Relaxed structures from a DFT study of the reaction In* + MoF6(g) → [1 Mo in In's place, with 3 F adsorbed]* + InF3(g) at a top In atom (originally bonded to 5 O) on bare bixbyite In2O3(111)

They can include metastable forms and reference structures, such as a clean host or a free molecule. Learned potentials proposed many of the starting structures, and made any amorphous part.

A slab (F3In47MoO72), relaxed in r2SCAN+rVV10 with the first 40 atoms held:
123
Lattice="14.3236 0 0 -7.1618 12.4046 0 0 0 27.5" pbc="T T F"
O -0.072 6.263 6
O 1.769 9.211 6
O -1.705 9.331 6
O 3.417 6.011 6.369
O -3.668 6.436 6.37
O 0.243 12.359 6.369
O 10.505 0.03 6.508
O 8.788 2.981 6.468
O 1.933 3.287 6.508
O 5.347 3.3 6.468
O 7.343 6.12 6.468
O 9.039 9.083 6.508
In -0.003 8.268 6.784
In 6.966 1.944 6.857
In 9.152 5.06 6.857
In 5.36 5.396 6.857
In -1.804 5.543 6.966
In 3.259 8.071 6.965
In -1.463 11.191 6.966
In 10.611 2.016 7.104
In 3.6 2.203 7.105
In 1.517 5.307 7.093
In 7.267 8.181 7.105
In -3.327 8.433 7.094
In 1.802 11.065 7.093
In 0.326 2.225 7.333
In -5.4 11.005 7.333
In 5.066 11.575 7.333
O 1.904 0.682 7.372
O 12.775 1.308 7.37
O 6.798 10.41 7.373
O 5.116 0.781 7.595
O 11.085 4.04 7.595
O 5.277 7.579 7.595
O -0.346 4.232 7.854
O 3.665 9.989 7.854
O -3.326 10.585 7.854
O 1.596 7.308 8.069
O -1.633 7.364 8.07
O 0.03 10.133 8.069
O 8.798 5.186 8.929
O 7.168 2.216 8.985
O 5.437 4.997 8.968
O 10.515 1.839 9.236
O 7.445 8.193 9.235
O 3.576 2.373 9.258
O 1.88 4.863 9.313
O -3.924 8.308 9.3
O 1.985 11.656 9.359
O 0.316 1.969 9.502
O -5.598 11.187 9.497
O 5.307 11.67 9.482
In 5.39 1.168 9.737
In 10.565 4.039 9.766
In 5.54 7.141 9.792
In 2.066 0.875 9.913
In 12.562 1.33 9.912
In 7.194 4.17 9.917
In 6.886 10.216 9.921
In -0.039 4.133 9.964
In -3.605 10.313 9.964
In 3.594 10.361 9.989
In 3.728 4.319 10.074
In 1.688 6.928 10.114
In 8.968 6.988 10.106
In -2.068 7.443 10.115
In 0.315 10.428 10.11
In 8.72 1.168 10.171
O -0.342 6.258 10.44
O -1.594 9.551 10.445
O 1.92 9.008 10.453
O -1.942 3.373 10.602
O 5.191 9.047 10.626
O -3.245 12.353 10.576
O 10.832 5.922 10.734
O 3.739 6.424 10.734
O 6.878 0.037 10.767
O 8.87 3.318 10.951
O 6.963 6.005 11.001
O 5.636 3.003 11.167
O 12.682 0.939 11.972
O 1.905 1.115 12.032
O 7.198 10.511 11.979
O 3.411 4.031 12.13
O 0.311 4.077 12.067
O 9.043 7.548 12.1
O -3.819 10.102 12.096
O 3.483 10.689 12.122
O 9.031 0.93 12.263
O 1.454 6.984 12.471
O -1.886 7.616 12.475
O 0.35 10.117 12.484
In -0.404 6.039 12.6
In 2.15 9.069 12.61
In -1.778 9.674 12.6
In -3.777 12.179 12.811
In -1.554 2.971 12.893
In 3.384 6.078 12.914
In 5.379 9.573 12.904
In 0.225 12.206 12.946
In 9.135 3.029 13.031
Mo 5.371 3.238 12.971
In -3.647 6.373 12.971
In 7.407 6.403 13.02
In 1.768 2.984 13.102
In 0.001 0.004 13.219
In 10.936 0.135 13.203
In 8.742 9.408 13.183
O -2.04 5.017 13.381
O 3.837 8.086 13.368
O -1.777 11.67 13.37
O 6.959 2.588 13.501
O 5.473 4.996 13.454
O 8.976 5.079 13.473
O 4.204 2.129 13.67
O 10.921 2.245 13.697
O 6.915 8.282 13.687
O 0.09 2.036 13.946
O -5.395 11.406 13.955
O 5.401 11.423 13.996
F 2.249 4.8 14.275
F -4.129 8.072 14.301
F 1.833 11.824 14.322

A slab (F3In47MoO72), relaxed in r2SCAN+rVV10 with the first 40 atoms held:
123
Lattice="14.3236 0 0 -7.1618 12.4046 0 0 0 27.5" pbc="T T F"
O -0.072 6.263 6
O 1.769 9.211 6
O -1.705 9.331 6
O 3.417 6.011 6.369
O -3.668 6.436 6.37
O 0.243 12.359 6.369
O 10.505 0.03 6.508
O 8.788 2.981 6.468
O 1.933 3.287 6.508
O 5.347 3.3 6.468
O 7.343 6.12 6.468
O 9.039 9.083 6.508
In -0.003 8.268 6.784
In 6.966 1.944 6.857
In 9.152 5.06 6.857
In 5.36 5.396 6.857
In -1.804 5.543 6.966
In 3.259 8.071 6.965
In -1.463 11.191 6.966
In 10.611 2.016 7.104
In 3.6 2.203 7.105
In 1.517 5.307 7.093
In 7.267 8.181 7.105
In -3.327 8.433 7.094
In 1.802 11.065 7.093
In 0.326 2.225 7.333
In -5.4 11.005 7.333
In 5.066 11.575 7.333
O 1.904 0.682 7.372
O 12.775 1.308 7.37
O 6.798 10.41 7.373
O 5.116 0.781 7.595
O 11.085 4.04 7.595
O 5.277 7.579 7.595
O -0.346 4.232 7.854
O 3.665 9.989 7.854
O -3.326 10.585 7.854
O 1.596 7.308 8.069
O -1.633 7.364 8.07
O 0.03 10.133 8.069
O 8.806 5.193 8.935
O 7.176 2.217 8.991
O 5.467 5.015 8.983
O 10.505 1.823 9.238
O 3.59 2.4 9.248
O 7.458 8.201 9.248
O 1.889 4.869 9.309
O -3.926 8.296 9.31
O 1.964 11.639 9.369
O 0.314 1.97 9.497
O -5.608 11.204 9.482
O 5.297 11.669 9.48
In 5.401 1.185 9.734
In 10.558 4.009 9.748
In 5.561 7.152 9.795
In 2.074 0.889 9.896
In 12.563 1.324 9.906
In 7.216 4.177 9.926
In 6.886 10.231 9.92
In -3.589 10.332 9.935
In -0.033 4.13 9.958
In 3.578 10.354 9.989
In 3.739 4.336 10.068
In 1.698 6.931 10.115
In -2.052 7.452 10.116
In 0.267 10.392 10.133
In 8.709 1.141 10.191
In 8.975 7.004 10.158
O -0.33 6.249 10.431
O 1.902 9.009 10.469
O -1.632 9.537 10.507
O -3.239 12.389 10.541
O -1.943 3.365 10.601
O 5.195 9.054 10.627
O 10.833 5.89 10.701
O 3.759 6.438 10.727
O 6.866 0.014 10.768
O 8.876 3.301 10.964
O 7.04 6.043 11.018
O 5.664 3.022 11.182
O 12.68 0.921 11.967
O 1.923 1.158 12.009
O -3.913 10.197 11.985
O 7.192 10.517 11.98
O 0.33 4.064 12.051
O 3.432 4.055 12.127
O 3.465 10.689 12.114
O 9.17 7.528 12.24
O 8.965 0.906 12.304
O -1.895 7.527 12.431
O 1.479 6.975 12.468
O 0.259 10.02 12.531
In -0.363 6.018 12.593
In 2.12 9.083 12.636
In -1.981 9.587 12.743
In -3.783 12.219 12.785
In -1.541 2.933 12.881
In 3.413 6.1 12.913
In -3.579 6.205 12.859
In 5.384 9.573 12.9
In 0.184 12.098 12.939
In 9.113 2.988 13.047
Mo 5.371 3.292 12.976
In 1.785 2.995 13.104
In 7.442 6.405 13.057
In 14.311 0.009 13.227
In 10.914 0.111 13.206
In 8.779 9.478 13.177
O -1.981 4.96 13.405
O 5.475 5.074 13.438
O 3.838 8.112 13.372
O -1.827 11.643 13.374
O 6.957 2.7 13.547
O 9.011 5.053 13.491
O 4.218 2.176 13.682
O 10.915 2.218 13.683
O 6.97 8.304 13.684
O 0.1 2.037 13.943
O 5.39 11.417 13.999
O -5.403 11.468 13.953
F -3.595 8.842 14.174
F 2.259 4.805 14.27
F 1.832 11.709 14.294

A slab (F3In47MoO72), relaxed in r2SCAN+rVV10 with the first 40 atoms held:
123
Lattice="14.3236 0 0 -7.1618 12.4046 0 0 0 27.5" pbc="T T F"
O -0.072 6.263 6
O 1.769 9.211 6
O -1.705 9.331 6
O 3.417 6.011 6.369
O -3.668 6.436 6.37
O 0.243 12.359 6.369
O 10.505 0.03 6.508
O 8.788 2.981 6.468
O 1.933 3.287 6.508
O 5.347 3.3 6.468
O 7.343 6.12 6.468
O 9.039 9.083 6.508
In -0.003 8.268 6.784
In 6.966 1.944 6.857
In 9.152 5.06 6.857
In 5.36 5.396 6.857
In -1.804 5.543 6.966
In 3.259 8.071 6.965
In -1.463 11.191 6.966
In 10.611 2.016 7.104
In 3.6 2.203 7.105
In 1.517 5.307 7.093
In 7.267 8.181 7.105
In -3.327 8.433 7.094
In 1.802 11.065 7.093
In 0.326 2.225 7.333
In -5.4 11.005 7.333
In 5.066 11.575 7.333
O 1.904 0.682 7.372
O 12.775 1.308 7.37
O 6.798 10.41 7.373
O 5.116 0.781 7.595
O 11.085 4.04 7.595
O 5.277 7.579 7.595
O -0.346 4.232 7.854
O 3.665 9.989 7.854
O -3.326 10.585 7.854
O 1.596 7.308 8.069
O -1.633 7.364 8.07
O 0.03 10.133 8.069
O 8.818 5.197 8.938
O 7.16 2.218 9.004
O 5.473 5.073 8.958
O 10.501 1.823 9.236
O 7.469 8.22 9.24
O 3.563 2.375 9.271
O 1.917 4.865 9.331
O -3.927 8.272 9.33
O 1.97 11.662 9.359
O 0.315 1.962 9.502
O -5.613 11.171 9.488
O 5.282 11.688 9.469
In 10.55 4.003 9.739
In 5.559 7.154 9.788
In 6.852 10.235 9.842
In 2.064 0.868 9.92
In 5.362 1.252 9.86
In 12.558 1.342 9.896
In 7.202 4.196 9.942
In -3.6 10.285 9.936
In -0.007 4.124 9.967
In 3.577 10.37 9.972
In 3.797 4.316 10.107
In 1.715 6.92 10.115
In -2.053 7.41 10.101
In 0.305 10.414 10.103
In 8.685 1.163 10.179
In 8.962 7.002 10.178
O 1.932 9.008 10.436
O -0.339 6.249 10.469
O -1.594 9.482 10.458
O -3.277 12.287 10.494
O -1.94 3.385 10.586
O 5.184 9.062 10.608
O 10.834 5.893 10.715
O 6.844 0 10.765
O 3.772 6.432 10.758
O 8.893 3.319 10.964
O 7.099 6.115 10.992
O 5.633 3.309 11.116
O 7.135 10.59 11.9
O 12.681 0.943 11.958
O 1.92 1.124 12.057
O 0.324 4.043 12.065
O -3.826 10.052 12.077
O 3.474 10.723 12.096
O 3.383 4.034 12.158
O 8.926 0.925 12.297
O 9.207 7.534 12.332
F 4.842 1.417 12.369
O 1.469 7.014 12.435
O 0.337 10.081 12.434
In -0.336 6.004 12.631
O -1.92 7.533 12.611
In 2.146 9.094 12.599
In -1.772 9.586 12.598
In -3.727 12.15 12.741
In 10.736 6.102 12.843
In -1.54 2.929 12.873
In 3.407 6.121 12.92
In 5.335 9.616 12.869
In 0.141 12.149 12.938
In 9.055 2.984 13.045
In 8.617 9.517 12.984
Mo 5.286 3.362 13.058
In 7.398 6.393 13.054
In 0.007 0.047 13.204
In 10.903 0.139 13.202
In 1.793 3.004 13.169
O 5.507 5.199 13.346
O -1.965 4.941 13.426
O 3.824 8.143 13.387
O 8.985 5.048 13.505
O -1.793 11.484 13.482
O 6.909 2.788 13.562
O 6.917 8.334 13.595
O 10.89 2.237 13.66
O -5.393 11.396 13.899
O 0.095 2.043 13.975
O 5.4 11.448 13.98
O 4.127 2.845 14.242
F 2.096 4.957 14.225
F 1.813 11.732 14.279
